Relaxed structures: RaAg2Cl6

In RaAg2Cl6, every Ag atom was replaced by Cu or Au. Each began in the structure of RaAg2Cl6, and the atoms and the lattice relaxed within its symmetry.

RaAg2Cl6 (Immm), relaxed in vdW-DF-cx (VASP):
{"group": "Immm", "cell": {"a": 5.332, "b": 5.602, "c": 15.954}, "sites": [["Ag", "4i", 0, 0, 0.2526], ["Cl", "4i", 0, 0, 0.1038], ["Cl", "4i", 0, 0, 0.4014], ["Cl", "4j", 0, 0.5, 0.255], ["Ra", "2b", 0, 0.5, 0.5]]}

RaAg2Cl6 (Immm), relaxed in r2SCAN (our DFT code):
{"group": "Immm", "cell": {"a": 5.222, "b": 5.859, "c": 16.262}, "sites": [["Ag", "4i", 0, 0, 0.2553], ["Cl", "4i", 0, 0, 0.1085], ["Cl", "4i", 0, 0, 0.4018], ["Cl", "4j", 0, 0.5, 0.2518], ["Ra", "2b", 0, 0.5, 0.5]]}

RaAg2Cl6 (Immm), relaxed in HSEsol (our DFT code) (doubtful: it relaxed to a cell whose proportions differ from the given one's by over 8%):
{"group": "Immm", "cell": {"a": 5.014, "b": 5.942, "c": 16.224}, "sites": [["Ag", "4i", 0, 0, 0.258], ["Cl", "4i", 0, 0, 0.1127], ["Cl", "4i", 0, 0, 0.4025], ["Cl", "4j", 0, 0.5, 0.2465], ["Ra", "2b", 0, 0.5, 0.5]]}

RaAg2Cl6 (Immm), relaxed in HSE06 (our DFT code) (doubtful: it relaxed to a cell whose proportions differ from the given one's by over 8%):
{"group": "Immm", "cell": {"a": 5.079, "b": 6.136, "c": 16.428}, "sites": [["Ag", "4i", 0, 0, 0.2578], ["Cl", "4i", 0, 0, 0.1124], ["Cl", "4i", 0, 0, 0.4018], ["Cl", "4j", 0, 0.5, 0.2462], ["Ra", "2b", 0, 0.5, 0.5]]}

RaCu2Cl6 (Immm), relaxed in r2SCAN (our DFT code) (doubtful: it relaxed to a cell whose proportions differ from the given one's by over 8%):
{"group": "Immm", "cell": {"a": 4.956, "b": 5.789, "c": 15.848}, "sites": [["Cl", "4i", 0, 0, 0.1191], ["Cl", "4i", 0, 0, 0.395], ["Cl", "4j", 0, 0.5, 0.2491], ["Cu", "4i", 0, 0, 0.2573], ["Ra", "2b", 0, 0.5, 0.5]]}

RaCu2Cl6 (Immm), relaxed in HSEsol (our DFT code) (doubtful: it relaxed to a cell whose proportions differ from the given one's by over 8%):
{"group": "Immm", "cell": {"a": 4.819, "b": 5.801, "c": 15.731}, "sites": [["Cl", "4i", 0, 0, 0.121], ["Cl", "4i", 0, 0, 0.3967], ["Cl", "4j", 0, 0.5, 0.2465], ["Cu", "4i", 0, 0, 0.259], ["Ra", "2b", 0, 0.5, 0.5]]}

RaCu2Cl6 (Immm), relaxed in HSE06 (our DFT code) (doubtful: it relaxed to a cell whose proportions differ from the given one's by over 8%):
{"group": "Immm", "cell": {"a": 4.893, "b": 6.013, "c": 15.874}, "sites": [["Cl", "4i", 0, 0, 0.1206], ["Cl", "4i", 0, 0, 0.3962], ["Cl", "4j", 0, 0.5, 0.2461], ["Cu", "4i", 0, 0, 0.2589], ["Ra", "2b", 0, 0.5, 0.5]]}

RaAu2Cl6 (Immm), relaxed in vdW-DF-cx (VASP):
{"group": "Immm", "cell": {"a": 5.114, "b": 6.092, "c": 15.913}, "sites": [["Au", "4i", 0, 0, 0.2576], ["Cl", "4i", 0, 0, 0.1109], ["Cl", "4i", 0, 0, 0.4034], ["Cl", "4j", 0, 0.5, 0.248], ["Ra", "2b", 0, 0.5, 0.5]]}

RaAu2Cl6 (Immm), relaxed in r2SCAN (our DFT code):
{"group": "Immm", "cell": {"a": 5.129, "b": 6.253, "c": 16.074}, "sites": [["Au", "4i", 0, 0, 0.2579], ["Cl", "4i", 0, 0, 0.1124], ["Cl", "4i", 0, 0, 0.4022], ["Cl", "4j", 0, 0.5, 0.2471], ["Ra", "2b", 0, 0.5, 0.5]]}

RaAu2Cl6 (Immm), relaxed in HSEsol (our DFT code):
{"group": "Immm", "cell": {"a": 5.046, "b": 6.195, "c": 15.887}, "sites": [["Au", "4i", 0, 0, 0.2585], ["Cl", "4i", 0, 0, 0.1129], ["Cl", "4i", 0, 0, 0.4029], ["Cl", "4j", 0, 0.5, 0.2455], ["Ra", "2b", 0, 0.5, 0.5]]}

RaAu2Cl6 (Immm), relaxed in HSE06 (our DFT code):
{"group": "Immm", "cell": {"a": 5.107, "b": 6.428, "c": 16.061}, "sites": [["Au", "4i", 0, 0, 0.258], ["Cl", "4i", 0, 0, 0.1127], ["Cl", "4i", 0, 0, 0.4016], ["Cl", "4j", 0, 0.5, 0.246], ["Ra", "2b", 0, 0.5, 0.5]]}

RaCu2Cl6 (Immm), held on the lattice of RaAg2Cl6, relaxed in PBEsol (our DFT code):
{"group": "Immm", "cell": {"a": 5.268, "b": 5.67, "c": 15.858}, "sites": [["Cl", "4i", 0, 0, 0.1149], ["Cl", "4i", 0, 0, 0.3899], ["Cl", "4j", 0, 0.5, 0.2543], ["Cu", "4i", 0, 0, 0.2524], ["Ra", "2b", 0, 0.5, 0.5]]}

RaCu2Cl6 (Immm), held on the lattice of RaAg2Cl6, relaxed in r2SCAN (our DFT code):
{"group": "Immm", "cell": {"a": 5.213, "b": 5.869, "c": 16.277}, "sites": [["Cl", "4i", 0, 0, 0.1179], ["Cl", "4i", 0, 0, 0.3885], ["Cl", "4j", 0, 0.5, 0.2523], ["Cu", "4i", 0, 0, 0.2535], ["Ra", "2b", 0, 0.5, 0.5]]}

RaCu2Cl6 (Immm), held on the lattice of RaAg2Cl6, relaxed in HSEsol (our DFT code) (doubtful: it relaxed to a cell whose proportions differ from the given one's by over 8%):
{"group": "Immm", "cell": {"a": 5.015, "b": 5.943, "c": 16.222}, "sites": [["Cl", "4i", 0, 0, 0.12], ["Cl", "4i", 0, 0, 0.3894], ["Cl", "4j", 0, 0.5, 0.2496], ["Cu", "4i", 0, 0, 0.255], ["Ra", "2b", 0, 0.5, 0.5]]}

RaCu2Cl6 (Immm), held on the lattice of RaAg2Cl6, relaxed in HSE06 (our DFT code) (doubtful: it relaxed to a cell whose proportions differ from the given one's by over 8%):
{"group": "Immm", "cell": {"a": 5.079, "b": 6.139, "c": 16.425}, "sites": [["Cl", "4i", 0, 0, 0.1195], ["Cl", "4i", 0, 0, 0.3882], ["Cl", "4j", 0, 0.5, 0.2495], ["Cu", "4i", 0, 0, 0.2545], ["Ra", "2b", 0, 0.5, 0.5]]}
